Relaxed structures from a DFT study of these cases:
- an O vacancy with added H near the interface of amorphous Al2O3 on amorphous InGaZnO4
- an O vacancy near the interface of amorphous Al2O3 on amorphous InGaZnO4

They can include metastable forms and reference structures, such as a clean host or a free molecule. Learned potentials proposed many of the starting structures, and made any amorphous part.

A periodic cell (Al52Ga20HIn20O157Zn20, charge +3), relaxed in r2SCAN:
270
Lattice="11 0 0 0 11 0 0 0 25.6374" pbc="T T T"
Ga 8.44 3.763 0.043
O 7.688 9.408 0.104
O 0.064 9.815 0.227
In 2.815 3.985 0.491
O 9.462 5.556 0.492
Zn 3.506 0.511 0.741
O 5.976 7.348 0.656
O 1.517 7.858 0.84
Zn 6.478 10.646 0.813
In 3.824 7.656 1
Ga 5.882 5.453 1.09
O 5.867 3.23 1.188
O 4.017 5.53 1.219
In 0.398 6.159 1.231
In 9.331 9.165 1.255
Zn 0.095 2.92 1.449
O 9.173 3.086 1.548
O 0.272 0.956 1.624
O 3.023 2.186 1.59
O 3.308 9.782 1.611
Zn 1.431 9.628 1.875
O 1.078 4.402 2.178
O 5.542 0.288 2.291
O 9.716 7.479 2.485
Ga 5.911 2.076 2.56
O 8.789 10.574 2.667
O 6.538 5.62 2.87
Ga 10.399 0.363 3.129
O 4.433 7.763 3.068
Zn 8.487 6.011 3.208
Ga 2.929 2.03 3.431
O 1.154 6.719 3.441
Zn 8.886 2.928 3.453
O 0.392 9.723 3.481
In 4.32 9.91 3.551
O 7.275 1.958 3.752
O 4.68 2.666 3.858
Ga 10.828 7.929 3.948
Zn 5.099 4.706 3.977
Ga 1.416 4.84 3.959
O 2.873 0.337 4.087
O 9.354 4.604 4.246
Zn 2.982 7.106 4.204
O 10.12 1.588 4.411
O 1.747 2.991 4.403
In 6.095 7.418 4.379
O 3.275 5.198 4.497
O 6.147 9.488 4.467
In 7.605 10.969 4.466
O 7.992 6.943 5.044
Zn 1.621 10.151 5.029
O 3.002 8.799 5.108
O 6.235 4.187 5.504
Ga 5.689 2.411 5.555
Zn 0.113 2.821 5.63
O 10.734 8.028 5.717
O 0.857 4.904 5.801
O 8.973 10.168 5.815
In 8.311 4.958 6.004
O 6.656 0.974 6.086
O 5.089 6.802 6.126
In 2.771 4.001 6.325
O 4.091 2.279 6.547
In 8.781 8.245 6.72
Zn 0.325 6.471 6.763
O 0.979 10.684 6.768
In 3.91 8.261 6.964
In 9.941 0.467 7.112
Zn 2.722 0.879 7.1
O 9.68 2.597 7.087
O 1.442 2.517 7.16
O 4.177 10.351 7.349
Zn 5.63 5.385 7.42
O 9.448 6.24 7.395
O 1.824 7.58 7.594
O 7.401 4.456 7.815
O 7.014 8.783 7.802
In 6.354 10.818 7.79
Ga 0.904 9.182 7.882
O 3.958 4.481 7.974
O 10.167 8.903 8.442
O 8.34 0.386 8.49
Ga 4.315 2.706 8.54
In 7.992 2.571 8.556
O 5.979 1.895 8.651
In 0.203 3.082 8.775
Zn 8.52 5.536 9.044
O 3.258 1.152 9.084
O 4.186 8.276 9.083
O 10.845 1.002 9.242
O 5.894 6.069 9.317
Ga 3.841 10.172 9.263
O 1.94 9.708 9.369
Zn 2.249 7.523 9.595
O 9.426 3.848 9.654
In 6.293 8.121 9.665
O 5.617 10.403 9.919
Zn 1.55 0.519 9.978
O 1.638 3.88 10.015
Ga 9.972 7.933 10.058
O 8.295 7.091 10.213
O 0.448 6.907 10.348
O 4.463 3.386 10.389
Ga 4.673 5.248 10.396
In 9.286 0.225 10.466
Zn 5.937 1.401 10.582
O 7.862 1.781 10.676
O 3.156 6.34 10.804
Ga 2.809 2.971 11.205
O 9.711 9.357 11.246
O 2.063 1.352 11.604
In 1.161 5.308 11.597
In 9.111 3.064 11.707
O 3.382 9.317 11.805
Zn 7.469 6.366 11.98
Ga 4.188 7.473 11.993
O 5.887 8.418 11.983
O 5.378 5.884 12.07
O 5.112 1.21 12.283
O 10.966 3.581 12.292
Zn 5.027 10.296 12.29
O 10.022 0.986 12.394
O 8.073 4.653 12.477
O 2.748 4.146 12.597
Ga 0.809 1.213 12.913
Ga 9.766 8.935 13.044
O 8.271 7.774 13.258
Ga 2.258 9.117 13.276
Zn 4.285 4.835 13.449
O 0.509 8.271 13.35
O 3.195 7.342 13.513
O 0.478 5.585 13.591
Ga 5.891 1.991 13.707
O 7.758 2.178 13.75
Ga 6.639 8.431 13.802
O 1.43 10.727 13.842
O 5.814 3.797 14.052
Al 10.997 3.958 14.082
Al 7.667 4.063 14.088
O 6.222 10.185 14.077
O 0.602 2.262 14.388
O 9.487 10.025 14.508
Al 0.606 6.973 14.565
In 9.3 1.153 14.786
O 9.352 3.782 14.862
O 7.383 5.57 15.075
O 3.006 9.224 15.115
Al 3.547 7.491 15.323
O 5.682 7.589 15.26
O 5.293 1.435 15.412
O 4.042 5.672 15.368
O 10.153 7.266 15.499
Al 1.799 10.414 15.589
O 1.881 6.752 15.719
Al 6.17 10.919 15.682
O 2.981 3.356 15.819
O 0.608 4.228 15.943
Al 5.742 5.681 15.853
Al 9.758 8.991 15.93
Al 8.63 6.492 15.972
Al 1.313 2.474 16.087
Al 2.349 5.022 16.068
O 7.819 0.33 16.229
O 2.13 0.938 16.315
O 8.151 8.245 16.336
Al 4.534 2.746 16.413
O 0.358 9.637 16.417
O 10.47 1.919 16.625
Al 9.771 3.637 16.686
O 5.678 4.092 16.824
O 5.508 9.738 16.818
Al 6.484 8.197 16.933
O 8.929 5.21 17.171
O 8.056 2.866 17.259
O 3.852 7.656 17.274
O 6.593 6.361 17.421
Al 7.258 4.387 17.612
Al 7.859 1.203 17.767
Al 4.119 9.303 17.801
O 2.635 10.114 17.778
O 4.19 1.883 17.918
O 2.291 5.236 17.851
Al 2.537 1.006 18.135
O 1.501 2.583 18.061
Al 0.891 9.536 18.134
Al 2.67 6.864 18.348
O 6.438 0.569 18.646
Al 10.835 1.827 18.592
O 10.344 3.647 18.558
O 1.268 7.873 18.714
O 6.756 8.478 18.723
O 0.794 0.214 18.824
O 9.258 0.903 18.802
Al 1.19 4.237 18.845
O 10.165 9.089 18.753
Al 7.222 6.772 19.141
Al 5.016 1.493 19.44
O 7.488 4.698 19.364
Al 9.429 4.995 19.438
O 8.965 6.766 19.357
Al 10.623 7.463 19.514
O 4.542 9.336 19.59
O 0.229 5.668 19.665
Al 6.367 9.976 19.733
Al 9.456 10.397 19.681
O 3.6 6.66 19.846
O 3.247 0.848 19.933
O 2.209 4.056 20.345
O 0.478 1.989 20.432
O 5.893 2.799 20.427
O 6.04 6.379 20.418
O 7.952 10.235 20.495
Al 4.894 7.755 20.639
Al 0.988 0.255 20.676
Al 6.155 4.611 20.79
O 5.522 0.31 20.877
O 2.004 9.72 20.871
Al 3.72 10.401 20.943
Al 3.064 5.45 21.012
O 10.43 10.504 21.088
O 9.571 4.74 21.207
O 10.702 7.56 21.353
O 6.211 8.778 21.43
Al 1.477 2.91 21.503
Al 6.565 1.609 21.651
Al 0.156 5.656 21.733
O 4.461 4.622 21.777
Al 1.709 8.201 21.842
O 1.854 6.395 21.876
O 3.684 8.242 21.935
O 8.226 2.163 22.13
Al 7.588 9.618 22.101
Al 8.714 3.843 22.381
O 7.114 4.659 22.364
O 1.019 0.526 22.512
O 0.687 4.043 22.535
O 2.788 2.367 22.621
Al 10.615 10.34 22.834
O 3.836 10.819 22.788
Al 4.25 3.278 22.919
O 9.113 9.197 22.902
O 7.146 0.131 23.01
Al 9.658 7.517 22.968
O 5.538 2.043 23.068
O 0.789 8.92 23.331
Al 2.467 0.765 23.361
O 10.486 6.073 23.429
Al 4.428 8.199 23.508
Al 5.403 0.077 23.635
Al 8.416 1.306 23.726
Al 6.825 5.782 23.684
O 5.472 6.831 23.752
O 8.017 7.133 23.916
O 9.387 3.705 24.022
O 9.936 0.498 24.13
O 5.665 9.343 24.119
Al 0.164 4.197 24.207
O 4.298 3.513 24.66
O 3.174 8.374 24.692
Al 6.745 8.11 24.89
O 1.994 0.129 24.965
O 7.521 2.116 25.008
Al 1.518 8.976 24.968
Al 5.759 2.545 25.154
O 0.567 2.572 25.152
O 6.919 4.839 25.21
O 1.307 5.105 25.235
O 5.175 0.78 25.276
H 9.256 6.096 25.346
Al 0.285 0.773 25.43

A periodic cell (Al52Ga20HIn20O157Zn20, charge +3), relaxed in r2SCAN:
270
Lattice="11 0 0 0 11 0 0 0 25.6374" pbc="T T T"
Ga 8.314 3.685 0.06
H 8.773 6.173 0.227
O 7.588 9.445 0.167
O 0.103 9.856 0.341
In 2.678 3.989 0.461
Zn 3.445 0.554 0.712
O 5.839 7.325 0.684
Zn 6.421 10.779 0.759
O 9.143 5.522 0.856
O 1.431 7.771 0.935
In 3.722 7.656 1.018
O 5.785 3.251 1.144
Ga 5.755 5.407 1.069
O 3.89 5.52 1.183
In 9.277 9.271 1.275
In 0.242 6.13 1.363
Zn 0 2.902 1.505
O 9.067 2.95 1.536
O 2.984 2.235 1.598
O 3.293 9.782 1.581
O 0.275 0.97 1.661
Zn 1.427 9.712 1.878
O 0.969 4.383 2.249
O 5.482 0.352 2.27
Ga 5.842 2.131 2.548
O 9.705 7.567 2.465
O 8.776 10.64 2.72
O 6.459 5.614 2.834
Zn 8.448 5.939 2.974
O 4.384 7.768 3.081
Ga 10.406 0.392 3.169
Ga 2.905 2.064 3.429
Zn 8.832 2.937 3.465
O 1.085 6.714 3.517
O 0.393 9.755 3.51
In 4.309 9.933 3.516
O 7.178 2.016 3.795
O 4.642 2.73 3.863
Ga 1.359 4.846 4.021
Zn 5.048 4.758 4.001
Ga 10.78 7.976 3.966
O 2.863 0.361 4.064
O 9.317 4.652 4.162
Zn 2.93 7.146 4.234
In 6.111 7.448 4.317
O 10.088 1.647 4.41
O 1.746 3.005 4.447
O 6.141 9.527 4.431
In 7.602 0.009 4.5
O 3.23 5.241 4.535
O 8.022 7.02 4.974
Zn 1.629 10.182 5.04
O 3.021 8.845 5.126
Ga 5.759 2.453 5.512
O 6.237 4.255 5.497
Zn 0.142 2.761 5.666
O 10.764 8.094 5.742
O 0.835 4.893 5.871
In 8.307 5.072 5.925
O 8.978 10.212 5.852
O 6.727 1.037 6.133
O 5.149 6.845 6.107
In 2.803 4.022 6.339
O 4.17 2.319 6.553
In 8.791 8.281 6.704
Zn 0.359 6.519 6.758
O 1.022 10.719 6.79
In 3.994 8.319 6.943
Zn 2.796 0.909 7.106
O 9.761 2.529 7.146
In 9.976 0.402 7.232
O 1.52 2.512 7.17
O 4.245 10.415 7.348
Zn 5.681 5.412 7.394
O 9.459 6.309 7.362
O 1.885 7.612 7.588
O 7.481 4.482 7.766
O 7.05 8.828 7.812
In 6.428 10.87 7.827
Ga 0.97 9.204 7.876
O 4.009 4.522 7.978
Ga 4.404 2.741 8.518
O 10.229 8.981 8.463
O 8.387 0.399 8.603
In 8.071 2.616 8.564
O 6.067 1.939 8.682
In 0.262 3.08 8.751
Zn 8.551 5.607 9.005
O 3.326 1.207 9.117
O 4.27 8.337 9.062
O 10.908 1.024 9.329
O 5.994 6.102 9.305
Ga 3.92 10.239 9.254
O 2.024 9.756 9.357
O 9.513 3.927 9.629
Zn 2.358 7.644 9.585
In 6.359 8.167 9.681
O 5.676 10.458 9.95
Zn 1.621 0.534 10.026
O 1.648 3.86 10.047
Ga 10.047 8.033 10.094
O 8.387 7.153 10.219
O 4.551 3.425 10.366
Ga 4.77 5.282 10.386
O 0.565 7.054 10.378
In 9.354 0.306 10.587
Zn 6.044 1.481 10.613
O 7.973 1.889 10.734
O 3.252 6.407 10.761
Ga 2.904 2.973 11.16
O 9.842 9.428 11.357
In 1.373 5.441 11.509
O 2.121 1.393 11.647
In 9.268 3.245 11.675
O 3.428 9.325 11.829
Zn 7.525 6.369 11.962
Ga 4.265 7.505 12.018
O 5.957 8.449 11.967
O 5.429 5.923 12.063
O 5.181 1.255 12.286
Zn 5.087 10.332 12.284
O 10.145 1.272 12.447
O 10.822 4.384 12.394
O 7.971 4.61 12.439
O 2.836 4.215 12.486
Ga 0.945 1.249 13.027
Ga 9.858 8.82 13.129
O 8.33 7.721 13.243
Ga 2.293 9.073 13.284
Zn 4.321 4.867 13.438
O 0.578 8.081 13.448
O 3.235 7.335 13.527
Ga 5.93 2.042 13.729
Ga 6.729 8.444 13.798
O 1.392 10.674 13.841
O 7.794 2.224 13.865
O 6.294 10.202 14.035
O 5.831 3.839 14.085
Al 0.066 4.118 14.115
Al 7.725 4.089 14.103
O 0.845 2.545 14.292
O 1.227 5.399 14.388
O 9.505 9.924 14.551
In 9.252 1.032 14.773
O 9.454 3.997 14.873
Al 0.76 7.006 14.875
O 3.125 9.277 15.05
O 7.404 5.572 15.081
O 5.695 7.601 15.19
O 4.059 5.697 15.319
Al 3.716 7.555 15.321
O 5.291 1.431 15.386
O 10.202 7.21 15.647
Al 1.884 10.404 15.591
Al 6.176 10.919 15.649
O 2.961 3.356 15.779
Al 5.756 5.612 15.83
Al 2.363 5.04 15.928
Al 8.636 6.432 16.049
Al 1.287 2.461 16.093
O 2.043 7.005 16.082
Al 9.754 8.964 16.086
O 7.823 0.248 16.224
O 2.154 0.956 16.256
O 10.421 1.837 16.35
O 8.119 8.19 16.302
O 0.434 9.61 16.326
Al 4.503 2.746 16.377
O 0.572 4.148 16.484
Al 9.759 3.538 16.716
O 5.662 4.062 16.813
O 5.528 9.752 16.772
Al 6.433 8.156 16.905
O 8.015 2.801 17.198
O 8.889 5.128 17.254
O 4.086 7.68 17.283
O 6.599 6.327 17.38
Al 7.226 4.314 17.628
Al 7.88 1.148 17.742
O 2.664 10.132 17.666
O 2.551 5.162 17.765
Al 4.163 9.344 17.784
O 4.194 1.891 17.877
Al 2.622 6.887 18.011
Al 0.921 9.55 18.037
Al 2.568 0.999 18.114
O 1.436 2.435 18.105
Al 1.103 4.262 18.411
O 10.093 9.025 18.449
O 6.432 0.554 18.597
O 10.205 3.415 18.608
O 1.329 7.947 18.613
O 9.29 0.795 18.744
O 6.738 8.458 18.679
Al 10.851 1.751 18.827
O 0.779 0.107 18.881
O 0.086 5.692 18.877
Al 7.189 6.748 19.113
Al 9.439 4.988 19.274
Al 10.635 7.38 19.256
Al 5.039 1.493 19.393
O 7.457 4.687 19.364
O 8.908 6.79 19.414
O 4.553 9.363 19.548
Al 9.452 10.252 19.583
Al 6.364 9.971 19.657
O 3.275 6.833 19.845
O 3.31 0.848 19.863
O 1.928 4.091 20.187
O 5.855 6.322 20.253
O 5.925 2.783 20.378
O 7.94 10.231 20.413
O 0.419 1.766 20.599
Al 4.871 7.763 20.569
Al 0.942 0.017 20.742
Al 6.141 4.596 20.746
O 2.117 9.638 20.749
Al 3.003 5.326 20.83
O 5.545 0.309 20.853
Al 3.761 10.44 20.897
O 0.181 7.427 20.967
O 10.39 10.228 21.043
O 9.76 4.734 21.056
Al 2.002 7.832 21.061
O 6.189 8.738 21.346
Al 1.347 2.959 21.418
Al 6.554 1.637 21.642
O 4.394 4.509 21.623
Al 0.192 5.731 21.846
O 3.72 8.161 21.879
O 1.973 6.178 21.959
Al 7.495 9.637 21.998
O 8.204 2.257 22.134
Al 8.796 3.964 22.303
O 7.185 4.817 22.287
O 2.65 2.289 22.5
O 0.992 0.089 22.585
O 0.614 3.996 22.601
O 3.817 10.825 22.736
Al 4.105 3.234 22.843
O 8.896 9.075 22.817
Al 10.459 10.141 22.85
O 7.097 0.158 22.959
O 5.48 2.099 23.033
Al 2.397 0.698 23.318
O 10.256 6.052 23.315
Al 9.582 7.604 23.483
Al 4.315 8.168 23.5
Al 5.353 0.078 23.616
Al 8.391 1.34 23.696
Al 6.846 5.813 23.713
O 5.504 6.888 23.743
O 0.096 8.623 23.738
O 9.296 3.728 24.05
O 9.863 0.436 24.116
O 5.54 9.352 24.144
Al 0.077 4.064 24.253
O 8.011 7.116 24.323
O 4.131 3.499 24.592
O 2.99 8.313 24.641
O 2.002 0.336 24.985
O 7.436 2.077 24.992
Al 6.617 8.141 24.966
Al 1.292 8.68 25.019
Al 5.667 2.597 25.071
O 5.11 0.824 25.233
O 0.451 2.554 25.198
O 6.788 4.758 25.155
O 1.062 5.107 25.304
Al 0.274 0.749 25.439

A periodic cell (Al52Ga20HIn20O157Zn20, net moment 1 μB), relaxed in r2SCAN:
270
Lattice="11 0 0 0 11 0 0 0 25.6374" pbc="T T T"
O 0.257 9.878 0.14
Ga 8.397 3.8 0.176
O 7.583 9.496 0.189
In 2.604 3.929 0.482
O 5.747 7.168 0.601
Zn 3.543 0.538 0.697
Zn 6.949 0.238 0.762
O 1.352 7.737 0.936
O 9.081 5.389 0.998
Ga 5.704 5.272 1.064
In 3.639 7.529 1.063
In 9.396 9.112 1.077
O 5.764 3.209 1.155
O 3.846 5.41 1.264
In 0.077 6.096 1.3
O 9.061 2.731 1.543
O 3.023 2.186 1.635
Zn 10.976 2.863 1.559
O 3.302 9.777 1.565
O 0.335 0.914 1.654
Zn 1.422 9.711 1.821
O 0.973 4.369 2.207
O 5.757 0.286 2.345
O 8.74 10.639 2.415
O 9.643 7.549 2.501
Ga 5.8 2.123 2.575
O 6.413 5.539 2.827
Zn 8.449 5.796 2.866
Ga 10.327 0.313 3.07
O 4.311 7.696 3.066
Ga 2.836 2.029 3.448
Zn 8.857 2.904 3.465
O 1.037 6.699 3.526
O 0.357 9.725 3.453
In 4.248 9.873 3.482
O 7.188 2.068 3.774
O 4.588 2.68 3.884
Zn 5 4.703 3.978
Ga 1.348 4.852 3.979
Ga 10.722 7.963 3.957
O 2.847 0.332 4.084
In 7.354 10.926 4.149
O 9.353 4.588 4.197
Zn 2.862 7.113 4.237
In 6.042 7.326 4.309
O 10.11 1.501 4.44
O 1.671 3.001 4.435
O 3.204 5.205 4.537
O 6.004 9.392 4.456
O 7.936 6.913 5.008
Zn 1.564 10.179 5.029
O 2.921 8.816 5.097
O 8.787 10.071 5.442
Ga 5.67 2.433 5.527
O 6.173 4.223 5.508
Zn 0.114 2.984 5.679
O 10.675 8.117 5.743
O 6.546 0.899 5.924
O 0.846 4.959 5.863
In 8.296 4.993 5.941
O 5.036 6.831 6.119
In 2.776 4.075 6.394
In 9.757 0.58 6.457
O 4.097 2.337 6.59
In 8.671 8.254 6.592
O 0.824 10.774 6.727
Zn 0.286 6.555 6.778
In 3.852 8.305 6.928
O 9.671 2.671 6.977
Zn 2.675 0.955 7.128
O 1.454 2.576 7.208
O 4.102 10.413 7.305
Zn 5.647 5.419 7.375
O 9.409 6.315 7.389
O 1.731 7.71 7.622
In 6.32 10.836 7.667
O 7.41 4.462 7.772
O 7.03 8.834 7.794
Ga 0.807 9.327 7.914
O 3.997 4.528 8.031
O 8.412 0.438 8.107
In 8.057 2.573 8.482
O 6.048 1.891 8.627
Ga 4.383 2.73 8.557
O 10.101 9.055 8.617
In 0.228 3.077 8.841
Zn 8.512 5.537 9.014
O 4.175 8.341 9.046
O 3.291 1.197 9.132
Ga 3.845 10.24 9.216
O 5.931 6.127 9.274
O 1.931 9.791 9.371
O 10.911 1.144 9.579
O 9.398 3.816 9.632
Zn 2.26 7.622 9.588
In 6.296 8.167 9.654
O 5.657 10.414 9.822
In 9.322 10.908 9.947
O 1.723 3.905 10.009
Ga 9.99 7.902 10.136
Zn 1.61 0.538 10.155
O 8.321 7.071 10.236
Ga 4.705 5.292 10.342
O 4.556 3.423 10.384
O 0.503 6.937 10.387
Zn 6.085 1.291 10.548
O 8.039 1.491 10.575
O 3.212 6.418 10.771
Ga 2.899 2.999 11.191
O 9.78 9.378 11.3
In 1.262 5.35 11.588
O 2.179 1.409 11.738
In 9.169 2.834 11.684
O 3.386 9.366 11.841
O 5.45 5.931 12.022
Zn 7.539 6.264 11.958
Ga 4.233 7.517 11.981
O 5.899 8.494 11.966
O 5.222 1.234 12.25
O 10.942 3.709 12.157
O 8.134 4.521 12.413
Zn 5.023 10.335 12.363
O 2.86 4.231 12.532
O 10.136 1.138 12.818
Ga 0.961 1.3 13.097
Ga 9.806 8.921 13.088
O 8.313 7.732 13.217
Ga 2.293 9.13 13.329
Zn 4.366 4.902 13.431
O 0.564 8.262 13.42
O 3.271 7.35 13.517
Ga 5.932 2.041 13.701
O 0.646 5.569 13.678
O 7.786 2.19 13.818
Ga 6.702 8.432 13.76
Al 10.994 3.98 13.901
O 1.517 10.76 13.937
O 5.875 3.845 14.039
Al 7.763 4.056 14.073
O 6.27 10.189 14.063
O 0.995 2.614 14.367
Al 0.683 6.968 14.648
O 9.493 9.923 14.579
In 9.312 1.058 14.806
O 9.484 3.862 14.856
O 7.474 5.57 15.052
O 3.111 9.234 15.117
O 5.754 7.605 15.227
Al 3.666 7.509 15.325
O 5.324 1.443 15.389
O 4.143 5.694 15.358
O 10.23 7.221 15.594
Al 1.939 10.434 15.671
Al 6.201 10.925 15.663
Al 5.84 5.67 15.84
O 1.994 6.771 15.767
O 3.07 3.399 15.867
Al 8.679 6.464 16.038
Al 9.837 8.956 16.031
Al 1.392 2.533 16.129
Al 2.493 5.056 16.125
O 7.841 0.284 16.238
O 2.224 0.999 16.325
Al 4.6 2.75 16.427
O 0.702 4.268 16.428
O 8.21 8.215 16.367
O 0.456 9.658 16.396
O 10.533 1.882 16.469
Al 9.849 3.589 16.703
O 5.754 4.085 16.804
O 5.553 9.752 16.797
Al 6.526 8.206 16.925
O 8.083 2.793 17.23
O 8.934 5.143 17.211
O 3.987 7.679 17.289
O 6.646 6.377 17.389
Al 7.305 4.308 17.634
O 2.719 10.154 17.708
Al 7.912 1.143 17.779
Al 4.2 9.328 17.831
O 4.281 1.901 17.931
O 2.608 5.227 17.892
O 1.533 2.534 18.131
Al 0.974 9.564 18.108
Al 2.62 1.031 18.164
Al 2.769 6.893 18.334
Al 1.143 4.32 18.511
O 10.268 3.483 18.585
O 1.385 7.928 18.577
O 10.199 9.066 18.606
O 6.493 0.525 18.661
Al 10.889 1.791 18.717
O 6.782 8.498 18.709
O 9.327 0.804 18.777
O 0.86 0.186 18.875
O 0.107 5.724 18.933
Al 7.23 6.785 19.139
Al 9.467 5.021 19.321
Al 10.706 7.414 19.307
O 7.495 4.697 19.357
O 8.95 6.811 19.403
Al 5.096 1.471 19.459
O 4.583 9.345 19.614
Al 9.496 10.291 19.668
Al 6.408 9.96 19.773
O 3.36 0.83 19.909
O 3.503 6.761 19.942
O 1.897 4.249 20.29
O 5.978 6.374 20.337
O 5.964 2.786 20.411
O 0.442 1.902 20.521
O 8.006 10.179 20.523
Al 4.883 7.756 20.699
Al 0.98 0.188 20.751
Al 6.147 4.612 20.754
O 5.599 0.321 20.912
O 2.052 9.731 20.852
Al 2.979 5.457 21.003
O 0.136 7.459 21.029
Al 3.756 10.392 20.98
O 9.734 4.75 21.111
O 10.447 10.361 21.107
Al 1.345 3.037 21.449
O 6.238 8.749 21.44
O 4.396 4.541 21.6
Al 6.544 1.664 21.734
Al 1.697 8.145 21.747
Al 0.138 5.796 21.916
O 3.684 8.336 21.962
O 1.941 6.319 22.137
Al 7.611 9.57 22.122
O 8.229 2.201 22.21
O 7.171 4.763 22.288
Al 8.771 3.94 22.352
O 2.719 2.418 22.462
O 1.024 0.402 22.576
O 0.593 4.054 22.642
O 3.885 10.918 22.786
Al 4.155 3.343 22.887
Al 10.628 10.207 22.873
O 9.08 9.068 22.981
O 7.091 0.08 23.078
O 5.606 2.326 23.104
Al 2.487 0.855 23.318
O 0.784 8.809 23.302
O 10.211 6.145 23.375
O 5.071 6.43 23.518
Al 4.272 7.937 23.555
Al 6.604 5.714 23.685
Al 8.422 1.293 23.77
Al 9.302 7.508 23.783
Al 5.373 10.847 23.755
O 9.934 0.446 24.14
O 9.292 3.721 24.095
O 7.616 7.124 24.136
O 5.49 9.125 24.164
Al 0.069 4.066 24.295
O 4.078 3.462 24.649
O 3.029 8.175 24.742
O 2.124 0.521 24.976
Al 5.717 2.624 25.031
Al 1.336 8.594 24.966
O 7.496 1.92 25.146
O 6.711 4.586 25.091
O 5.188 0.795 25.241
O 0.485 2.59 25.247
Al 6.62 8.204 25.17
O 1.053 5.14 25.286
H 9.862 7.823 25.345
Al 0.381 0.768 25.424
